Relaxed structures: Cmcm TiSi2(021) on R-3m Bi2GeTe4(0001)

5 cells of TiSi2(021) on 8 of Bi2GeTe4(0001), with [51-2] along [41-50]; the film is strained by −1.6% and −1.7% in the plane and +0.9% along its normal. The learned potential PET-MAD placed the film on the substrate, for up to three pairs of terminations. DFT then relaxed up to 6 Å on each side of the interface, with the rest of the substrate held and the rest of the film rigid, and the same atoms of each slab alone.

The interface (32 Bi, 16 Ge, 80 Si, 64 Te and 40 Ti atoms), relaxed in r2SCAN+rVV10:
232
Lattice="-2.1663 11.2564 0 -10.8315 -3.7521 0 0 0 53.76" pbc="T T F"
Te -8.662 -2.5 7.327
Te -10.829 1.252 7.327
Te -6.496 1.252 7.327
Te -2.163 1.252 7.327
Te -8.662 5.005 7.327
Te -4.33 5.005 7.327
Te -6.496 8.757 7.327
Te -2.163 8.757 7.327
Bi -10.826 -3.751 9.07
Bi -8.66 0.002 9.07
Bi -4.327 0.002 9.07
Bi -10.826 3.754 9.07
Bi -6.493 3.754 9.07
Bi -2.161 3.754 9.07
Bi -8.66 7.506 9.07
Bi -4.327 7.506 9.07
Te -10.829 -1.249 11.178
Te -6.497 -1.249 11.178
Te -8.663 2.503 11.178
Te -4.331 2.503 11.178
Te -10.829 6.255 11.178
Te -6.497 6.255 11.178
Te -2.164 6.255 11.178
Te -4.331 10.007 11.178
Ge -8.665 -2.501 12.815
Ge -10.832 1.251 12.815
Ge -6.499 1.251 12.815
Ge -2.166 1.251 12.815
Ge -8.665 5.003 12.815
Ge -4.333 5.003 12.815
Ge -6.499 8.755 12.815
Ge -2.166 8.755 12.815
Te -8.665 0 14.462
Te -4.333 0 14.462
Te 0 0 14.462
Te -10.832 3.752 14.462
Te -6.499 3.752 14.462
Te -2.166 3.752 14.462
Te -8.665 7.504 14.462
Te -4.333 7.504 14.462
Bi -10.831 -1.251 16.555
Bi -6.499 -1.251 16.555
Bi -8.665 2.501 16.555
Bi -4.333 2.501 16.555
Bi -10.832 6.254 16.555
Bi -6.499 6.254 16.555
Bi -2.166 6.254 16.555
Bi -4.333 10.006 16.555
Te -8.665 -2.501 18.3
Te -10.832 1.251 18.3
Te -6.499 1.251 18.3
Te -2.166 1.251 18.3
Te -8.665 5.003 18.3
Te -4.333 5.003 18.3
Te -6.499 8.755 18.3
Te -2.166 8.755 18.3
Te -8.665 0 21.422
Te -4.333 0 21.422
Te 0 0 21.422
Te -10.832 3.752 21.422
Te -6.499 3.752 21.422
Te -2.166 3.752 21.422
Te -8.665 7.504 21.422
Te -4.333 7.504 21.422
Bi -10.831 -1.251 23.167
Bi -6.499 -1.251 23.167
Bi -8.665 2.501 23.167
Bi -4.333 2.501 23.167
Bi -10.832 6.254 23.167
Bi -6.499 6.254 23.167
Bi -2.166 6.254 23.167
Bi -4.333 10.006 23.167
Te -8.665 -2.501 25.26
Te -10.832 1.251 25.26
Te -6.499 1.251 25.26
Te -2.166 1.251 25.26
Te -8.665 5.003 25.26
Te -4.333 5.003 25.26
Te -6.499 8.755 25.26
Te -2.166 8.755 25.26
Ge -8.665 0 26.907
Ge -4.333 0 26.907
Ge 0 0 26.907
Ge -10.832 3.752 26.907
Ge -6.499 3.752 26.907
Ge -2.166 3.752 26.907
Ge -8.665 7.504 26.907
Ge -4.333 7.504 26.907
Te -10.804 -1.256 28.515
Te -6.509 -1.243 28.549
Te -8.645 2.491 28.518
Te -6.483 6.23 28.515
Te -4.311 9.996 28.503
Te -4.333 2.498 28.554
Te -10.778 6.236 28.589
Te -2.111 6.208 28.598
Bi -10.799 1.302 30.541
Bi -2.032 1.263 30.534
Bi -6.415 8.652 30.518
Bi -8.685 4.902 30.554
Bi -8.677 -2.432 30.711
Bi -6.538 1.263 30.707
Bi -4.405 4.979 30.707
Bi -2.223 8.798 30.69
Te -4.294 -0.025 32.221
Te -2.141 3.73 32.309
Te -8.626 7.493 32.274
Te -10.839 3.751 32.382
Te -10.83 -3.726 32.507
Te -4.36 7.501 32.478
Te -8.63 0.03 32.711
Te -6.516 3.699 32.658
Si -5.232 0.387 34.711
Si -3.494 3.401 34.731
Si -10.875 5.633 34.743
Si -1.772 6.394 34.747
Si -9.144 8.617 34.725
Si -9.781 1 35.128
Si -0.641 1.738 35.089
Si -8.035 4.006 35.123
Si -6.269 6.981 35.075
Si -4.521 9.977 35.058
Ti -7.512 -0.309 35.703
Ti -5.779 2.702 35.723
Ti -4.058 5.703 35.798
Ti -11.418 7.957 35.785
Ti -2.329 8.713 35.817
Ti -3.063 1.138 36.076
Ti -10.415 3.372 36.084
Ti -1.32 4.134 36.09
Ti -8.696 6.373 36.09
Ti -6.97 9.385 36.072
Si -9.928 -0.918 36.586
Si -0.85 -0.151 36.59
Si -8.178 2.083 36.572
Si -6.461 5.103 36.589
Si -4.749 8.109 36.59
Si -7.214 -2.472 37.074
Si -5.489 0.528 37.065
Si -3.751 3.522 37.075
Si -11.11 5.777 37.077
Si -2.012 6.527 37.077
Si -3.565 -0.582 37.882
Si -10.93 1.669 37.898
Si -1.828 2.413 37.889
Si -9.194 4.671 37.896
Si -7.457 7.674 37.887
Si -8.289 0.143 38.243
Si -6.556 3.151 38.246
Si -10.037 -2.855 38.257
Si -4.834 6.163 38.259
Si -3.11 9.161 38.26
Ti -6.084 -1.127 38.941
Ti -4.354 1.872 38.941
Ti -11.723 4.128 38.937
Ti -2.624 4.877 38.938
Ti -9.987 7.13 38.939
Ti -10.663 -0.482 39.219
Ti -1.572 0.27 39.227
Ti -8.928 2.514 39.214
Ti -7.201 5.518 39.221
Ti -5.473 8.525 39.228
Si -8.471 -1.751 39.845
Si -6.737 1.251 39.843
Si -5.005 4.255 39.846
Si -12.374 6.504 39.848
Si -3.274 7.258 39.848
Si -4.06 -0.298 40.236
Si -11.425 1.954 40.236
Si -2.327 2.704 40.236
Si -9.692 4.955 40.236
Si -7.959 7.957 40.236
Si -9.524 0.86 41.089
Si -0.426 1.611 41.089
Si -7.792 3.862 41.089
Si -6.058 6.864 41.089
Si -4.325 9.865 41.089
Si -6.857 -0.679 41.447
Si -5.124 2.323 41.447
Si -3.391 5.325 41.447
Si -10.757 7.576 41.447
Si -1.658 8.326 41.447
Ti -2.943 1.06 42.078
Ti -10.308 3.311 42.078
Ti -1.21 4.062 42.078
Ti -8.575 6.313 42.078
Ti -6.842 9.315 42.078
Ti -9.235 -1.31 42.349
Ti -7.502 1.691 42.349
Ti -5.769 4.693 42.349
Ti -4.036 7.695 42.349
Ti -2.303 10.696 42.349
Si -5.314 0.432 43.024
Si -3.581 3.434 43.024
Si -10.947 5.685 43.024
Si -1.848 6.435 43.024
Si -9.214 8.687 43.024
Si -10.074 1.175 43.419
Si -0.976 1.925 43.419
Si -8.341 4.176 43.419
Si -6.608 7.178 43.419
Si -4.875 10.18 43.419
Si -9.892 -2.932 44.229
Si -8.159 0.07 44.229
Si -6.426 3.072 44.229
Si -4.692 6.073 44.229
Si -2.959 9.075 44.229
Si -5.432 -1.502 44.652
Si -3.699 1.5 44.652
Si -11.064 3.751 44.652
Si -1.966 4.501 44.652
Si -9.331 6.753 44.652
Ti -10.594 -0.525 45.25
Ti -1.495 0.225 45.25
Ti -8.861 2.477 45.25
Ti -7.128 5.478 45.25
Ti -5.395 8.48 45.25
Ti -7.839 -2.115 45.494
Ti -6.106 0.887 45.494
Ti -4.373 3.889 45.494
Ti -11.738 6.14 45.494
Ti -2.64 6.891 45.494
Si -3.943 -0.36 46.196
Si -11.309 1.891 46.196
Si -2.211 2.642 46.196
Si -9.576 4.893 46.196
Si -7.843 7.895 46.196
Si -10.096 -2.812 46.548
Si -8.363 0.19 46.548
Si -6.63 3.192 46.548
Si -4.897 6.194 46.548
Si -3.164 9.195 46.548

The strained slab of Cmcm TiSi2(021) alone (80 Si and 40 Ti atoms), relaxed in r2SCAN+rVV10:
120
Lattice="-2.1663 11.2564 0 -10.8315 -3.7521 0 0 0 25.6" pbc="T T F"
Si -5.219 0.373 6.893
Si -3.486 3.374 6.893
Si -10.851 5.626 6.893
Si -1.753 6.376 6.893
Si -9.118 8.627 6.893
Si -9.669 0.941 7.181
Si -0.571 1.692 7.181
Si -7.936 3.943 7.181
Si -6.203 6.945 7.181
Si -4.47 9.947 7.181
Ti -7.508 -0.307 7.92
Ti -5.775 2.695 7.92
Ti -4.042 5.697 7.92
Ti -11.408 7.948 7.92
Ti -2.309 8.699 7.92
Ti -3.037 1.114 8.209
Ti -10.403 3.366 8.209
Ti -1.304 4.116 8.209
Ti -8.67 6.367 8.209
Ti -6.937 9.369 8.209
Si -9.925 -0.912 8.738
Si -0.826 -0.162 8.738
Si -8.192 2.089 8.738
Si -6.459 5.091 8.738
Si -4.726 8.093 8.738
Si -5.447 0.504 9.203
Si -3.713 3.506 9.203
Si -11.079 5.757 9.203
Si -1.98 6.507 9.203
Si -9.346 8.759 9.203
Si -3.534 -0.6 10.025
Si -10.9 1.651 10.025
Si -1.801 2.402 10.025
Si -9.167 4.653 10.025
Si -7.434 7.655 10.025
Si -10.027 -2.854 10.398
Si -8.294 0.147 10.397
Si -6.561 3.149 10.397
Si -4.828 6.151 10.397
Si -3.095 9.152 10.398
Ti -6.082 -1.13 11.077
Ti -4.349 1.871 11.077
Ti -11.715 4.123 11.077
Ti -2.616 4.873 11.077
Ti -9.982 7.124 11.077
Ti -10.661 -0.488 11.372
Ti -1.562 0.263 11.372
Ti -8.928 2.514 11.372
Ti -7.194 5.516 11.372
Ti -5.461 8.518 11.372
Si -8.467 -1.753 11.986
Si -6.734 1.248 11.986
Si -5.001 4.25 11.986
Si -12.367 6.501 11.986
Si -3.268 7.252 11.986
Si -4.054 -0.302 12.376
Si -11.42 1.95 12.376
Si -2.321 2.7 12.376
Si -9.687 4.951 12.376
Si -7.954 7.953 12.376
Si -9.519 0.856 13.229
Si -0.421 1.606 13.229
Si -7.786 3.858 13.229
Si -6.053 6.859 13.229
Si -4.32 9.861 13.229
Si -6.852 -0.683 13.587
Si -5.119 2.319 13.587
Si -3.386 5.321 13.587
Si -10.751 7.572 13.587
Si -1.653 8.322 13.587
Ti -2.937 1.056 14.218
Ti -10.303 3.307 14.218
Ti -1.204 4.058 14.218
Ti -8.57 6.309 14.218
Ti -6.837 9.311 14.218
Ti -9.229 -1.315 14.489
Ti -7.496 1.687 14.489
Ti -5.763 4.689 14.489
Ti -4.03 7.691 14.489
Ti -2.297 10.692 14.489
Si -5.309 0.428 15.164
Si -3.576 3.429 15.164
Si -10.941 5.681 15.164
Si -1.843 6.431 15.164
Si -9.208 8.682 15.164
Si -10.069 1.171 15.559
Si -0.97 1.921 15.559
Si -8.336 4.172 15.559
Si -6.603 7.174 15.559
Si -4.87 10.176 15.559
Si -9.886 -2.936 16.369
Si -8.153 0.066 16.369
Si -6.42 3.068 16.369
Si -4.687 6.069 16.369
Si -2.954 9.071 16.369
Si -5.426 -1.506 16.792
Si -3.694 1.496 16.792
Si -11.059 3.747 16.792
Si -1.96 4.497 16.792
Si -9.326 6.749 16.792
Ti -10.588 -0.529 17.39
Ti -1.49 0.221 17.39
Ti -8.855 2.473 17.39
Ti -7.122 5.474 17.39
Ti -5.389 8.476 17.39
Ti -7.833 -2.119 17.634
Ti -6.1 0.883 17.634
Ti -4.367 3.885 17.634
Ti -11.733 6.136 17.634
Ti -2.634 6.886 17.634
Si -3.938 -0.364 18.336
Si -11.303 1.887 18.336
Si -2.205 2.637 18.336
Si -9.57 4.889 18.336
Si -7.837 7.89 18.336
Si -10.091 -2.816 18.688
Si -8.357 0.186 18.688
Si -6.624 3.188 18.688
Si -4.891 6.19 18.688
Si -3.158 9.191 18.688
